Relaxed structures from a DFT study of one Pt atom on free-standing monolayer 1H-MoS2 with one S vacancy in the upper face

They can include metastable forms and reference structures, such as a clean host or a free molecule. Learned potentials proposed many of the starting structures, and made any amorphous part.

A slab (Mo27PtS53), relaxed in r2SCAN+rVV10:
81
Lattice="14.2758 8.2421 0 -14.2758 8.2421 0 0 0 17" pbc="T T F"
S -0.001 0.022 6.847
S -4.763 2.772 6.839
S -1.6 2.771 6.809
S 1.597 2.771 6.809
S 4.761 2.772 6.839
S -9.518 5.517 6.835
S -6.346 5.518 6.841
S -3.176 5.519 6.839
S -0.001 5.517 6.836
S 3.174 5.519 6.839
S 6.344 5.518 6.841
S 9.515 5.517 6.835
S -11.097 8.274 6.809
S -7.928 8.266 6.839
S -4.76 8.264 6.844
S -1.588 8.263 6.841
S 1.586 8.263 6.841
S 4.758 8.264 6.844
S 7.926 8.266 6.839
S 11.095 8.274 6.809
S -6.345 11.011 6.841
S -3.174 11.008 6.838
S -0.001 11.007 6.838
S 3.172 11.008 6.838
S 6.343 11.011 6.841
S -1.583 13.747 6.808
S 1.581 13.747 6.808
Mo -1.606 0.948 8.357
Mo 1.604 0.948 8.357
Mo -6.348 3.686 8.397
Mo -3.173 3.685 8.391
Mo -0.001 3.669 8.377
Mo 3.171 3.685 8.391
Mo 6.346 3.686 8.397
Mo -11.118 6.44 8.376
Mo -7.934 6.435 8.395
Mo -4.76 6.432 8.399
Mo -1.588 6.43 8.395
Mo 1.586 6.43 8.395
Mo 4.758 6.432 8.399
Mo 7.932 6.435 8.395
Mo 11.116 6.44 8.376
Mo -9.518 9.179 8.391
Mo -6.346 9.181 8.399
Mo -3.173 9.18 8.399
Mo -0.001 9.177 8.397
Mo 3.171 9.18 8.399
Mo 6.344 9.181 8.399
Mo 9.516 9.179 8.391
Mo -4.757 11.928 8.394
Mo -1.588 11.928 8.39
Mo 1.586 11.928 8.39
Mo 4.755 11.928 8.395
Mo -0.001 14.653 8.357
S -1.57 2.739 9.931
S 1.568 2.739 9.931
S -4.759 2.769 9.949
S 4.757 2.769 9.949
S -9.532 5.525 9.942
S -0.001 5.501 9.942
S 9.53 5.525 9.942
S -11.139 8.264 9.931
S 11.137 8.264 9.931
S -0.001 11.013 9.948
S -1.569 13.788 9.93
S 1.567 13.788 9.93
S -6.35 5.518 9.954
S -3.171 5.512 9.953
S 3.169 5.512 9.953
S 6.348 5.518 9.954
S -7.937 8.265 9.953
S -4.76 8.264 9.956
S -1.586 8.26 9.954
S 1.584 8.26 9.954
S 4.757 8.264 9.956
S 7.935 8.265 9.953
S -6.343 11.015 9.954
S -3.17 11.016 9.952
S 3.168 11.016 9.952
S 6.34 11.015 9.954
Pt -0.001 0.02 10.192

A slab (Mo27PtS53), relaxed in r2SCAN+rVV10:
81
Lattice="14.2758 8.2421 0 -14.2758 8.2421 0 0 0 17" pbc="T T F"
Pt 0 0 5.899
S -1.606 2.725 7.936
S 1.603 2.725 7.936
S -11.114 8.268 7.936
S 11.112 8.269 7.936
S -1.559 13.731 7.936
S 1.557 13.731 7.936
S -0.001 0 7.957
S -4.762 2.748 7.985
S 4.759 2.748 7.985
S -9.522 5.496 7.971
S -6.346 5.495 7.987
S -3.177 5.49 7.984
S -0.001 5.49 7.971
S 3.175 5.49 7.984
S 6.344 5.495 7.987
S 9.52 5.496 7.971
S -7.934 8.247 7.984
S -4.76 8.242 7.993
S -1.588 8.241 7.987
S 1.586 8.241 7.987
S 4.757 8.242 7.993
S 7.932 8.247 7.984
S -6.345 10.989 7.987
S -3.168 10.988 7.984
S -0.001 10.987 7.985
S 3.166 10.988 7.984
S 6.343 10.989 7.987
Mo -1.559 0.899 9.467
Mo 1.557 0.899 9.467
Mo -0.001 3.625 9.495
Mo -6.346 3.663 9.543
Mo -3.165 3.65 9.533
Mo 3.163 3.65 9.533
Mo 6.344 3.663 9.543
Mo -11.137 6.429 9.495
Mo -7.94 6.415 9.536
Mo -4.759 6.406 9.546
Mo -1.587 6.401 9.536
Mo 1.585 6.401 9.536
Mo 4.757 6.406 9.546
Mo 7.938 6.415 9.536
Mo 11.135 6.429 9.495
Mo -9.534 9.156 9.533
Mo -6.349 9.159 9.546
Mo -3.171 9.16 9.546
Mo -0.001 9.157 9.543
Mo 3.168 9.16 9.546
Mo 6.347 9.159 9.546
Mo 9.531 9.156 9.533
Mo -4.752 11.91 9.536
Mo -1.581 11.919 9.533
Mo 1.579 11.919 9.533
Mo 4.75 11.91 9.536
Mo -0.001 14.684 9.467
S -4.75 2.741 11.094
S -1.544 2.683 11.059
S 1.541 2.683 11.059
S 4.748 2.741 11.094
S -9.552 5.514 11.072
S -6.354 5.496 11.097
S -3.165 5.479 11.095
S -0.001 5.455 11.072
S 3.163 5.479 11.095
S 6.352 5.496 11.097
S 9.55 5.514 11.072
S -11.182 8.235 11.059
S -7.949 8.242 11.095
S -4.76 8.242 11.101
S -1.585 8.233 11.097
S 1.582 8.233 11.097
S 4.757 8.242 11.101
S 7.947 8.242 11.095
S 11.18 8.236 11.058
S -6.34 10.996 11.097
S -3.165 11.004 11.095
S -0.001 11.001 11.094
S 3.163 11.004 11.095
S 6.338 10.995 11.097
S -1.554 13.807 11.058
S 1.552 13.807 11.058

A slab (Mo27PtS53), relaxed in r2SCAN+rVV10:
81
Lattice="14.2758 8.2421 0 -14.2758 8.2421 0 0 0 17" pbc="T T F"
Pt -0.001 3.644 6.296
S -1.711 2.628 7.414
S 1.709 2.628 7.414
S -0.001 16.451 7.439
S -0.001 5.607 7.482
S -11.085 8.21 7.509
S 11.083 8.21 7.509
S -1.569 13.702 7.526
S 1.567 13.702 7.526
S -6.352 5.473 7.586
S -3.186 5.478 7.559
S 3.184 5.478 7.559
S 6.35 5.473 7.586
S -7.926 8.22 7.583
S -4.761 8.227 7.595
S -1.598 8.247 7.581
S 1.596 8.247 7.581
S 4.759 8.227 7.595
S 7.924 8.22 7.583
S -9.488 10.965 7.566
S -6.339 10.965 7.593
S -3.171 10.972 7.59
S -0.001 10.969 7.585
S 3.168 10.972 7.59
S 6.336 10.965 7.593
S 9.486 10.965 7.566
S -4.765 13.706 7.573
S 4.763 13.706 7.573
Mo -0.001 3.594 9.019
Mo -12.728 9.094 8.995
Mo 12.726 9.094 8.995
Mo -0.001 14.693 9.027
Mo -3.177 3.627 9.091
Mo 3.175 3.627 9.091
Mo -7.94 6.391 9.139
Mo -4.76 6.384 9.136
Mo -1.599 6.393 9.109
Mo 1.597 6.393 9.109
Mo 4.758 6.384 9.136
Mo 7.938 6.391 9.139
Mo -9.534 9.133 9.117
Mo -0.001 9.14 9.141
Mo 9.532 9.133 9.117
Mo -7.928 11.881 9.142
Mo -4.753 11.888 9.145
Mo -1.576 11.901 9.132
Mo 1.574 11.901 9.132
Mo 4.75 11.888 9.145
Mo 7.926 11.881 9.142
Mo -3.146 14.641 9.088
Mo 3.144 14.641 9.088
Mo -6.35 9.136 9.15
Mo -3.172 9.145 9.15
Mo 3.17 9.145 9.15
Mo 6.348 9.136 9.15
S -1.521 2.649 10.572
S 1.519 2.649 10.572
S -0.001 5.401 10.603
S -11.208 8.223 10.629
S 11.206 8.223 10.629
S -1.536 13.806 10.641
S 1.534 13.806 10.641
S -3.159 5.443 10.67
S 3.157 5.443 10.67
S -6.349 5.474 10.696
S 6.347 5.474 10.696
S -7.96 8.222 10.695
S -4.759 8.214 10.702
S -1.585 8.206 10.693
S 1.583 8.206 10.693
S 4.757 8.214 10.702
S 7.957 8.222 10.695
S -9.541 10.961 10.677
S -6.343 10.972 10.704
S -3.16 10.989 10.702
S -0.001 10.982 10.696
S 3.157 10.989 10.702
S 6.341 10.972 10.704
S 9.539 10.961 10.677
S -4.724 13.737 10.678
S 4.722 13.737 10.678

A slab (Mo27PtS53), relaxed in r2SCAN+rVV10:
81
Lattice="14.2758 8.2421 0 -14.2758 8.2421 0 0 0 17" pbc="T T F"
Pt -1.675 0.965 6.273
S -1.561 2.911 7.412
S 10.974 8.136 7.411
S 0.111 16.418 7.409
S 1.645 2.731 7.522
S -11.07 8.253 7.536
S -1.543 13.693 7.523
S 1.593 13.7 7.536
S -4.751 2.743 7.56
S -9.496 5.482 7.585
S -6.329 5.493 7.599
S -3.165 5.516 7.583
S 0.041 5.525 7.572
S 3.201 5.488 7.603
S 6.356 5.476 7.608
S -7.91 8.234 7.605
S -4.743 8.237 7.617
S -1.566 8.241 7.608
S 1.613 8.24 7.613
S 4.77 8.23 7.617
S 7.916 8.224 7.583
S -9.485 10.979 7.6
S -6.33 10.966 7.613
S -3.152 10.967 7.603
S 0.025 10.966 7.6
S 3.19 10.974 7.605
S 6.355 10.976 7.6
S -4.765 13.685 7.572
Mo -1.52 0.876 8.943
Mo -12.713 9.123 9.031
Mo 0.019 14.688 9.032
Mo -3.151 3.648 9.096
Mo 0.047 3.641 9.067
Mo 3.19 3.637 9.138
Mo -6.323 3.65 9.139
Mo -11.116 6.417 9.101
Mo -1.562 6.396 9.144
Mo 7.955 6.396 9.144
Mo -9.514 9.146 9.146
Mo 9.541 9.146 9.096
Mo -1.555 11.901 9.139
Mo 1.598 11.906 9.146
Mo -3.13 14.622 9.067
Mo -7.922 6.401 9.154
Mo -4.74 6.399 9.161
Mo 1.612 6.4 9.158
Mo 4.778 6.395 9.17
Mo -6.332 9.143 9.174
Mo -3.15 9.148 9.17
Mo 0.022 9.148 9.168
Mo 6.364 9.146 9.161
Mo 3.191 9.153 9.174
Mo -7.913 11.89 9.168
Mo -4.737 11.887 9.158
Mo 4.771 11.901 9.154
S -1.508 2.622 10.555
S 1.55 2.656 10.637
S -11.189 8.233 10.649
S 11.249 8.236 10.555
S -1.526 13.812 10.638
S -4.711 2.719 10.667
S -3.139 5.449 10.693
S 0.021 5.438 10.679
S -9.538 5.506 10.689
S -6.331 5.474 10.708
S 3.184 5.46 10.715
S 6.377 5.486 10.718
S -7.938 8.225 10.717
S -4.738 8.225 10.727
S -1.563 8.217 10.719
S 1.605 8.226 10.726
S 4.783 8.232 10.727
S 7.986 8.235 10.692
S -9.515 10.969 10.712
S -6.323 10.98 10.726
S -3.137 10.996 10.715
S 0.019 10.996 10.712
S 3.183 11.003 10.718
S 6.369 10.987 10.708
S -4.7 13.745 10.679
S 1.552 13.813 10.65
